Relaxed structures from a DFT study of these cases:
- solid Ca(diglyme)(C2H12B2N)2 (C2H12B2N has SMILES [BH3-][N+]([BH3-])(C)C); molecular crystal, 4 formula units per primitive cell
- gaseous Ca(diglyme)(C2H12B2N)2 (C2H12B2N has SMILES [BH3-][N+]([BH3-])(C)C); 4 formula units per primitive cell

They can include metastable forms, forms that only their symmetry keeps from distorting, and reference structures, such as a clean host or a free molecule. Many lattices were held, and may come from another functional.

The crystal (CaB4C10H38N2O3), relaxed in rev-vdW-DF2 with the lattice free:
{"group": "Pnma", "cell": {"a": 10.132, "b": 11.136, "c": 17.982}, "sites": [["B", "4c", 0.0392, 0.75, 0.5686], ["B", "4c", 0.115, 0.75, 0.1058], ["B", "4c", 0.1245, 0.25, 0.3196], ["B", "4c", 0.1307, 0.25, 0.6206], ["C", "8d", 0.0062, 0.1408, 0.0882], ["C", "8d", 0.0872, 0.5383, 0.8964], ["C", "8d", 0.0926, 0.6419, 0.6864], ["C", "8d", 0.2121, 0.5518, 0.4364], ["C", "8d", 0.2234, 0.6419, 0.2125], ["Ca", "4c", 0.2249, 0.25, 0.4723], ["H", "4c", 0.0076, 0.75, 0.1375], ["H", "4c", 0.0375, 0.25, 0.6639], ["H", "4c", 0.1326, 0.25, 0.2516], ["H", "4c", 0.1553, 0.75, 0.5505], ["H", "8d", 0.0158, 0.1587, 0.4552], ["H", "8d", 0.0349, 0.0481, 0.9024], ["H", "8d", 0.0435, 0.5611, 0.6648], ["H", "8d", 0.0501, 0.1341, 0.032], ["H", "8d", 0.0861, 0.141, 0.1301], ["H", "8d", 0.0867, 0.6432, 0.7475], ["H", "8d", 0.1265, 0.6593, 0.0674], ["H", "8d", 0.1274, 0.5449, 0.8394], ["H", "8d", 0.1276, 0.1585, 0.5816], ["H", "8d", 0.129, 0.6425, 0.2432], ["H", "8d", 0.1357, 0.5447, 0.4793], ["H", "8d", 0.1672, 0.5445, 0.3806], ["H", "8d", 0.1761, 0.1592, 0.3453], ["H", "8d", 0.1937, 0.141, 0.7523], ["H", "8d", 0.1971, 0.6414, 0.6698], ["H", "8d", 0.2286, 0.5615, 0.1773], ["H", "8d", 0.2375, 0.1392, 0.9418], ["N", "4c", 0.0264, 0.75, 0.6562], ["N", "4c", 0.2325, 0.75, 0.1644], ["O", "4c", 0.0692, 0.75, 0.9058], ["O", "8d", 0.1953, 0.5444, 0.9484]]}

A free molecule (4 B, 10 C, 1 Ca, 38 H, 2 N and 3 O atoms), relaxed in rev-vdW-DF2:
58
pbc="F F F"
H 0.637 -2.88 -3.244
H -0.398 -2.859 -1.77
H 1.373 -3.127 -1.612
H 0.293 3.295 2.878
H -0.657 1.765 2.814
H 1.103 1.708 3.182
H 2.812 -1.159 -1.929
H 2.119 -0.999 -3.588
H 1.856 3.708 1.079
H 2.631 2.093 1.294
H 3.003 1.177 -2.755
H 1.215 1.259 -3.005
H 2.906 2.912 -1.035
H 1.114 3.059 -1.22
H 2.459 -3.861 2.309
H 1.239 -3.875 0.997
H 0.745 -4.3 2.664
H 2.363 -2.14 4.015
H 1.072 -0.899 3.948
H 0.65 -2.588 4.362
H -4.671 0.3 -2.289
H -3.085 -0.182 -2.971
H -3.766 1.426 -3.372
H -4.767 2.021 -0.584
H -3.252 2.794 -0.02
H -3.862 3.145 -1.668
H 1.827 -1.571 0.253
H 1.747 -0.139 1.673
H 3.219 -1.51 1.704
H -1.178 -2.642 2.599
H -3.935 -0.285 0.066
H -1.603 2.596 -2.708
H -0.57 -2.193 0.736
H -0.651 -0.751 2.165
H -2.174 -0.814 -0.748
H -2.255 0.631 0.684
H -0.91 0.764 -2.262
H -0.99 2.202 -0.836
O 0.734 -1.179 -2.038
O 0.551 2.084 1.198
O 1.842 1.114 -1.02
C 0.586 -2.599 -2.178
C 0.317 2.226 2.605
C 1.997 -0.709 -2.527
C 1.81 2.64 0.793
C 2.023 0.798 -2.409
C 1.927 2.513 -0.708
C 1.406 -3.659 2.06
C 1.31 -1.952 3.753
C -3.673 0.661 -2.586
C -3.769 2.37 -0.891
N 1.093 -2.232 2.313
N -2.973 1.232 -1.41
B 2.046 -1.307 1.433
B -0.429 -1.946 1.939
B -2.841 0.118 -0.279
B -1.525 1.738 -1.839
Ca -0.091 0.008 -0.013

A free molecule (4 B, 10 C, 1 Ca, 38 H, 2 N and 3 O atoms), relaxed in rev-vdW-DF2:
58
pbc="F F F"
H 0.93 -2.928 -3.261
H -0.096 -3.001 -1.782
H 1.691 -3.13 -1.634
H 0.1 3.332 2.762
H -0.874 1.822 2.637
H 0.857 1.733 3.128
H 2.973 -1.057 -1.973
H 2.236 -0.942 -3.616
H 1.789 3.707 1.086
H 2.52 2.077 1.335
H 2.961 1.289 -2.795
H 1.167 1.238 -2.989
H 2.932 2.918 -0.981
H 1.153 3.073 -1.25
H 2.56 -3.784 2.344
H 1.48 -3.854 0.916
H 0.868 -4.389 2.511
H 2.133 -2.155 4.089
H 0.749 -1.027 3.928
H 0.44 -2.762 4.241
H -4.936 0.562 -1.677
H -3.618 -0.398 -2.419
H -4.068 1.183 -3.133
H -2.701 3.138 -0.357
H -3.554 3.227 -1.931
H -4.406 2.597 -0.471
H 1.941 -1.48 0.313
H 1.568 -0.118 1.758
H 3.154 -1.344 1.915
H -1.184 -2.915 2.292
H -3.89 0.34 0.601
H -1.656 1.987 -3.106
H -0.445 -2.308 0.523
H -0.796 -0.961 2.002
H -2.38 -0.674 -0.265
H -2.016 1.044 0.754
H -1.212 0.198 -2.298
H -0.773 1.909 -1.307
O 0.901 -1.236 -2.042
O 0.449 2.108 1.108
O 1.864 1.125 -1.024
C 0.862 -2.66 -2.192
C 0.121 2.261 2.497
C 2.112 -0.668 -2.551
C 1.74 2.642 0.79
C 2.025 0.834 -2.421
C 1.938 2.521 -0.702
C 1.522 -3.667 1.997
C 1.099 -2.047 3.725
C -3.965 0.618 -2.193
C -3.442 2.647 -1.002
N 1.054 -2.286 2.262
N -2.967 1.278 -1.316
B 2.004 -1.244 1.517
B -0.444 -2.117 1.747
B -2.817 0.441 0.034
B -1.566 1.35 -2.066
Ca -0.085 -0.046 -0.06
